Computed properties of Nb7Co (Pm-3)

This crystal was built from Ta7Ir (Pm-3; itself a constructed crystal) by replacing Ir by Co, then replacing Ta by Nb.

How was it computed?
We optimised the atoms and lattice with plane-wave r2SCAN in VASP, keeping the symmetry. We then ran the hybrid HSE06 (VASP) on the result. For comparison we relaxed it with PBEsol (VASP) and the machine-learned potential MACE-MPA-0.

Computing times, on virtual CPUs of a shared Intel Xeon server
Method | k-points | One run
r2SCAN (VASP) | 7×7×7 | not given
r2SCAN (GPAW) | 7×7×7 | 2 min on 8 CPUs
PBEsol (VASP) | 7×7×7 | not given
MS2 (GPAW) | 7×7×7 | 6.1 min on 4 CPUs
mBEEF (VASP) | 7×7×7 | not given
N12-SX (VASP) | 6×6×6 | not given
HSE06 (VASP) | 6×6×6 | not given
MACE-MPA-0 | n/a | under 1 s on 1 CPU
One run is the wall time to compute the 8-atom cell from scratch, at fixed geometry with those k-points, plus any analysis of its bands, orbitals and charges, which differs between methods. N12-SX (VASP) takes its exact exchange from every second k-point along each axis. HSE06 (VASP) takes its exact exchange from every second k-point along each axis.

The properties listed below are for a state with no moment on Co. HSE06 tends to make a metal's bands too wide and its moments too large, so a GGA is often nearer to measurement. The density of states is a broadened average over interpolated bands, and can be 20% or more from the value at the Fermi level itself.

Where are the atoms?
The crystal is cubic (Pm-3). Its primitive cell in POSCAR format:
Nb7Co
1.0
-5.1702 0 0
0 -5.1702 0
0 0 5.1702
Nb Co
7 1
Direct
0 0 0
0.2548 0 0.5
0.7452 0 0.5
0.5 0.2548 0
0.5 0.7452 0
0 0.5 0.2548
0 0.5 0.7452
0.5 0.5 0.5

What does the calculation predict?
Formation energy (eV/atom): r2SCAN gives 0.069, PBEsol gives 0.045, MACE-MPA-0 gives 0.064
Volume per atom (Å³): r2SCAN gives 17.28, PBEsol gives 16.83, MACE-MPA-0 gives 17.54
Bulk modulus (GPa): MACE-MPA-0 gives 167
Density of states at E_F (states/eV per atom): r2SCAN gives 1.11, HSE06 gives 0.70, PBEsol gives 1.19

It has no band gap in r2SCAN, and the states at the Fermi level are mainly Nb d. It has none in N12-SX or HSE06 either.

What is known of its stability?
At 0 K, MACE-MPA-0 finds no imaginary vibration in a supercell of 64 atoms. In r2SCAN it is unstable against its elements.